Relaxed surfaces of Ca5P3 (C2/m)

Miller indices refer to the conventional cell with roughly a = 8.2 Å, b = 14.3 Å, c = 6.6 Å, beta = 93.0°. A slab's termination, or an adsorbate's site, needn't be the most stable one. Unless it was free, the lattice is the bulk crystal's, which may come from another functional.

A (001) slab (20 Ca and 12 P atoms, net moment 2 μB), relaxed in r2SCAN+rVV10 with the first 14 atoms held:
32
Lattice="8.194 0 0 4.0612 7.1167 0 0 0 27.3444" pbc="T T F"
Ca 6.011 0.161 12.353
Ca 9.136 1.976 12.353
P 3.102 0.153 12.527
P 10.585 4.498 12.527
P 6.485 2.944 12.725
Ca 5.011 5.481 13.038
Ca 3.819 2.472 14.306
Ca 8.216 5.025 14.306
Ca 7.023 2.016 15.574
P 5.55 4.553 15.887
P 4.871 0.227 16.085
P 9.644 2.999 16.085
Ca 1.963 0.219 16.259
Ca 11.092 5.521 16.259
Ca 3.886 2.46 7.476
Ca 8.193 4.961 7.476
P 5.684 4.323 8.866
P 4.844 0.113 9.093
P 9.756 2.965 9.093
Ca 7.121 1.847 9.196
Ca 1.993 0.084 9.578
Ca 11.194 5.427 9.578
Ca 4.135 2.586 10.925
Ca 7.96 4.808 10.925
Ca 4.091 2.655 17.768
Ca 7.921 4.879 17.768
P 2.73 0.187 19.091
P 10.739 4.839 19.091
P 6.574 2.79 19.237
Ca 5.568 0.218 19.489
Ca 9.306 2.388 19.489
Ca 5.185 5.181 19.894

A (001) slab (20 Ca and 12 P atoms, net moment 2 μB), relaxed in r2SCAN+rVV10 with the first 15 atoms held:
32
Lattice="8.194 0 0 4.0612 7.1167 0 0 0 27.1675" pbc="T T F"
Ca 3.892 2.345 10.908
Ca 8.289 4.898 10.908
Ca 7.097 1.889 12.176
P 5.623 4.426 12.489
P 4.945 0.101 12.687
P 9.717 2.872 12.687
Ca 2.036 0.092 12.861
Ca 11.166 5.394 12.861
Ca 4.166 2.588 14.306
Ca 7.942 4.782 14.306
Ca 6.011 0.161 15.751
Ca 9.136 1.976 15.751
P 3.102 0.153 15.925
P 10.585 4.498 15.925
P 6.485 2.944 16.123
Ca 4.238 2.597 7.47
Ca 7.899 4.723 7.47
P 3.319 0.062 8.889
P 10.557 4.265 8.889
P 6.527 2.871 9.214
Ca 6.146 0.009 9.304
Ca 9.201 1.783 9.304
Ca 5.066 5.387 9.682
Ca 5.049 5.415 16.492
Ca 3.919 2.405 17.754
Ca 8.224 4.905 17.754
P 5.223 0.084 19.089
P 9.594 2.622 19.089
P 5.443 4.737 19.207
Ca 6.879 2.265 19.34
Ca 2.444 0.118 19.767
Ca 10.942 5.053 19.767

A (110) slab (20 Ca and 12 P atoms, net moment 4 μB), relaxed in r2SCAN+rVV10 with the first 12 atoms held:
32
Lattice="6.7978 0 0 -0.0886 8.1935 0 0 0 27.4562" pbc="T T F"
P 4.947 1.648 11.858
P 1.532 6.647 11.85
Ca 6.532 4.308 12.172
Ca 3.133 3.998 12.352
Ca 1.202 1.1 12.811
Ca 4.358 7.216 12.831
Ca 5.064 2.163 14.64
P 1.319 3.262 14.637
P 4.859 5.069 14.629
Ca 1.113 6.168 14.625
Ca 1.82 1.115 16.435
Ca 4.975 7.23 16.455
Ca 1.034 1.543 7.267
Ca 5.289 6.685 7.301
P 5.028 1.159 7.598
P 1.312 7.095 7.64
Ca 5.273 3.094 9.42
Ca 1.969 5.18 9.391
Ca 3.216 0.241 9.688
Ca 6.535 8.048 10.007
P 1.379 2.546 10.149
P 4.745 5.747 10.158
Ca 2.994 4.365 16.941
Ca 6.4 4 17.066
P 4.605 1.663 17.419
P 1.166 6.698 17.418
P 1.398 2.692 18.977
P 4.755 5.683 18.989
Ca 6.491 0.448 19.297
Ca 3.01 7.904 19.357
Ca 4.051 3.107 19.896
Ca 0.653 5.26 19.918
